Relaxed structures: I4/mmm SnF4(001) on Fm-3m PbTe(100)

5 cells of SnF4(001) on 4 of PbTe(100), with [2-10] along [011]; the film is strained by +1.3% and +1.3% in the plane and −0.1% along its normal. The learned potential PET-MAD placed the film on the substrate, for up to three pairs of terminations. DFT then relaxed up to 6 Å on each side of the interface, with the rest of the substrate held and the rest of the film rigid, and the same atoms of each slab alone.

The interface (100 F, 28 Pb, 25 Sn and 28 Te atoms), relaxed in r2SCAN+rVV10:
181
Lattice="9.2034 0 0 0 9.2034 0 0 0 56" pbc="T T F"
Te 2.296 2.303 7.369
Te 6.898 2.303 7.369
Te 2.296 6.905 7.369
Te 6.898 6.905 7.369
Pb 4.596 0.011 7.519
Pb 9.198 0.011 7.519
Pb 4.596 4.613 7.519
Pb 9.198 4.613 7.519
Pb 2.304 2.302 10.491
Pb 6.905 2.302 10.491
Pb 2.304 6.903 10.491
Pb 6.905 6.903 10.491
Te 0 4.597 10.591
Te 4.601 4.597 10.591
Te 0 9.199 10.591
Te 4.601 9.199 10.591
Pb 0 0 13.884
Pb 4.602 0 13.884
Te 2.301 2.301 13.884
Te 6.902 2.301 13.884
Pb 0 4.602 13.884
Pb 4.602 4.602 13.884
Te 2.301 6.902 13.884
Te 6.902 6.902 13.884
Te 0 0 17.138
Te 4.602 0 17.138
Pb 2.301 2.301 17.138
Pb 6.902 2.301 17.138
Te 0 4.602 17.138
Te 4.602 4.602 17.138
Pb 2.301 6.902 17.138
Pb 6.902 6.902 17.138
Pb 0 0 20.392
Pb 4.602 0 20.392
Te 2.301 2.301 20.392
Te 6.902 2.301 20.392
Pb 0 4.602 20.392
Pb 4.602 4.602 20.392
Te 2.301 6.902 20.392
Te 6.902 6.902 20.392
Pb 2.299 2.299 23.662
Pb 6.904 2.296 23.742
Te 4.602 4.602 23.677
Te 9.199 4.604 23.664
Pb 2.3 6.901 23.739
Te 4.601 9.201 23.676
Te 9.199 9.2 23.665
Pb 6.904 6.9 23.755
Te 2.294 2.309 26.694
Te 6.909 2.295 26.823
Pb 0.017 4.627 26.774
Pb 4.649 4.58 26.785
Te 2.3 6.906 26.818
Pb 4.599 9.161 26.784
Pb 9.183 9.201 26.775
Te 6.905 6.905 26.879
F 7.977 0.304 29.501
F 5.994 4.066 29.514
F 0.502 5.778 29.505
F 4.257 7.761 29.508
F 2.4 2.157 29.597
F 6.983 2.173 31.297
F 7.898 4.928 31.339
F 5.137 5.862 31.338
F 2.383 6.772 31.29
F 8.834 7.688 31.323
F 6.075 8.622 31.325
F 3.308 0.321 31.392
Sn 7.91 0.332 31.403
F 0.536 1.252 31.385
F 4.233 3.095 31.391
F 1.463 4.019 31.381
Sn 6.062 4.016 31.413
Sn 0.54 5.85 31.408
Sn 4.228 7.697 31.409
Sn 2.386 2.17 31.496
F 7.893 0.327 33.291
F 5.143 1.25 33.311
F 8.826 3.094 33.31
F 6.08 4.013 33.302
F 3.3 4.933 33.311
F 0.54 5.87 33.296
F 6.987 6.771 33.311
F 4.227 7.673 33.297
F 1.461 8.615 33.311
F 2.38 2.173 33.386
F 3.303 0.331 35.206
F 0.542 1.251 35.206
Sn 5.143 1.251 35.206
F 6.984 2.172 35.206
F 4.223 3.092 35.206
Sn 8.825 3.092 35.206
F 1.462 4.012 35.206
Sn 3.303 4.933 35.206
F 7.904 4.933 35.206
F 5.143 5.853 35.206
F 2.382 6.773 35.206
Sn 6.984 6.773 35.206
F 8.825 7.694 35.206
Sn 1.462 8.614 35.206
F 6.064 8.614 35.206
F 7.904 0.331 37.106
F 5.143 1.251 37.103
F 2.382 2.172 37.106
F 8.825 3.092 37.103
F 6.064 4.012 37.106
F 3.303 4.933 37.103
F 0.542 5.853 37.106
F 6.984 6.773 37.103
F 4.223 7.694 37.106
F 1.462 8.614 37.103
F 3.303 0.331 39.004
Sn 7.904 0.331 39.004
F 0.542 1.251 39.004
Sn 2.382 2.172 39.004
F 6.984 2.172 39.004
F 4.223 3.092 39.004
F 1.462 4.012 39.004
Sn 6.064 4.012 39.004
F 7.904 4.933 39.004
Sn 0.542 5.853 39.004
F 5.143 5.853 39.004
F 2.382 6.773 39.004
Sn 4.223 7.694 39.004
F 8.825 7.694 39.004
F 6.064 8.614 39.004
F 7.904 0.331 40.901
F 5.143 1.251 40.903
F 2.382 2.172 40.901
F 8.825 3.092 40.903
F 6.064 4.012 40.901
F 3.303 4.933 40.903
F 0.542 5.853 40.901
F 6.984 6.773 40.903
F 4.223 7.694 40.901
F 1.462 8.614 40.903
F 3.303 0.331 42.801
F 0.542 1.251 42.801
Sn 5.143 1.251 42.801
F 6.984 2.172 42.801
F 4.223 3.092 42.801
Sn 8.825 3.092 42.801
F 1.462 4.012 42.801
Sn 3.303 4.933 42.801
F 7.904 4.933 42.801
F 5.143 5.853 42.801
F 2.382 6.773 42.801
Sn 6.984 6.773 42.801
F 8.825 7.694 42.801
Sn 1.462 8.614 42.801
F 6.064 8.614 42.801
F 5.139 1.251 44.688
F 8.82 3.092 44.688
F 3.298 4.933 44.688
F 6.98 6.773 44.688
F 1.458 8.614 44.688
F 7.902 0.329 44.828
F 2.38 2.17 44.828
F 6.061 4.011 44.828
F 0.539 5.851 44.828
F 4.221 7.692 44.828
F 3.306 0.326 46.727
Sn 7.905 0.323 46.715
F 0.542 1.246 46.728
Sn 2.383 2.163 46.715
F 6.987 2.166 46.727
F 4.223 3.086 46.728
F 1.465 4.007 46.727
Sn 6.065 4.004 46.715
F 7.904 4.927 46.728
Sn 0.543 5.845 46.715
F 5.146 5.848 46.727
F 2.382 6.767 46.728
Sn 4.224 7.685 46.715
F 8.828 7.688 46.727
F 6.064 8.608 46.728
F 7.898 0.325 48.589
F 2.376 2.166 48.589
F 6.058 4.006 48.589
F 0.536 5.847 48.589
F 4.217 7.688 48.589

The strained slab of I4/mmm SnF4(001) alone (100 F and 25 Sn atoms), relaxed in r2SCAN+rVV10:
125
Lattice="9.2034 0 0 0 9.2034 0 0 0 33.6" pbc="T T F"
F 7.907 0.328 7.259
F 2.384 2.169 7.258
F 6.066 4.01 7.26
F 0.544 5.85 7.259
F 4.226 7.691 7.259
F 3.307 0.328 9.111
Sn 7.908 0.328 9.129
F 0.545 1.247 9.112
Sn 2.386 2.168 9.128
F 6.988 2.169 9.111
F 4.227 3.088 9.113
F 1.466 4.01 9.11
Sn 6.067 4.009 9.13
F 7.908 4.929 9.112
Sn 0.545 5.85 9.128
F 5.148 5.851 9.11
F 2.386 6.77 9.111
Sn 4.226 7.691 9.128
F 8.829 7.691 9.111
F 6.067 8.61 9.112
F 7.907 0.33 11.015
F 2.386 2.171 11.014
F 6.066 4.012 11.016
F 0.544 5.852 11.014
F 4.226 7.694 11.014
F 5.147 1.253 11.118
F 8.83 3.094 11.118
F 3.307 4.934 11.118
F 6.989 6.776 11.118
F 1.467 8.616 11.118
F 3.307 0.332 13.004
F 0.546 1.253 13.004
Sn 5.147 1.253 13.004
F 6.988 2.173 13.004
F 4.227 3.093 13.004
Sn 8.829 3.093 13.004
F 1.466 4.014 13.004
Sn 3.307 4.934 13.004
F 7.908 4.934 13.004
F 5.147 5.854 13.004
F 2.386 6.775 13.004
Sn 6.988 6.775 13.004
F 8.829 7.695 13.004
Sn 1.466 8.615 13.004
F 6.068 8.615 13.004
F 7.908 0.332 14.904
F 5.147 1.253 14.901
F 2.386 2.173 14.904
F 8.829 3.093 14.901
F 6.068 4.014 14.904
F 3.307 4.934 14.901
F 0.546 5.854 14.904
F 6.988 6.775 14.901
F 4.227 7.695 14.904
F 1.466 8.615 14.901
F 3.307 0.332 16.802
Sn 7.908 0.332 16.802
F 0.546 1.253 16.802
Sn 2.386 2.173 16.802
F 6.988 2.173 16.802
F 4.227 3.093 16.802
F 1.466 4.014 16.802
Sn 6.068 4.014 16.802
F 7.908 4.934 16.802
Sn 0.546 5.854 16.802
F 5.147 5.854 16.802
F 2.386 6.775 16.802
Sn 4.227 7.695 16.802
F 8.829 7.695 16.802
F 6.068 8.615 16.802
F 7.908 0.332 18.699
F 5.147 1.253 18.701
F 2.386 2.173 18.699
F 8.829 3.093 18.701
F 6.068 4.014 18.699
F 3.307 4.934 18.701
F 0.546 5.854 18.699
F 6.988 6.775 18.701
F 4.227 7.695 18.699
F 1.466 8.615 18.701
F 3.307 0.332 20.599
F 0.546 1.253 20.599
Sn 5.147 1.253 20.599
F 6.988 2.173 20.599
F 4.227 3.093 20.599
Sn 8.829 3.093 20.599
F 1.466 4.014 20.599
Sn 3.307 4.934 20.599
F 7.908 4.934 20.599
F 5.147 5.854 20.599
F 2.386 6.775 20.599
Sn 6.988 6.775 20.599
F 8.829 7.695 20.599
Sn 1.466 8.615 20.599
F 6.068 8.615 20.599
F 5.143 1.253 22.486
F 8.824 3.093 22.486
F 3.302 4.934 22.486
F 6.984 6.775 22.486
F 1.462 8.615 22.486
F 7.906 0.331 22.626
F 2.384 2.171 22.626
F 6.065 4.012 22.626
F 0.543 5.853 22.626
F 4.225 7.694 22.626
F 3.309 0.327 24.525
Sn 7.909 0.324 24.512
F 0.545 1.247 24.526
Sn 2.387 2.165 24.512
F 6.991 2.168 24.525
F 4.227 3.088 24.526
F 1.469 4.008 24.525
Sn 6.068 4.005 24.512
F 7.908 4.928 24.526
Sn 0.546 5.846 24.512
F 5.15 5.849 24.525
F 2.386 6.769 24.526
Sn 4.228 7.687 24.512
F 8.832 7.69 24.525
F 6.067 8.61 24.526
F 7.902 0.326 26.387
F 2.38 2.167 26.387
F 6.061 4.008 26.387
F 0.539 5.848 26.387
F 4.221 7.689 26.387
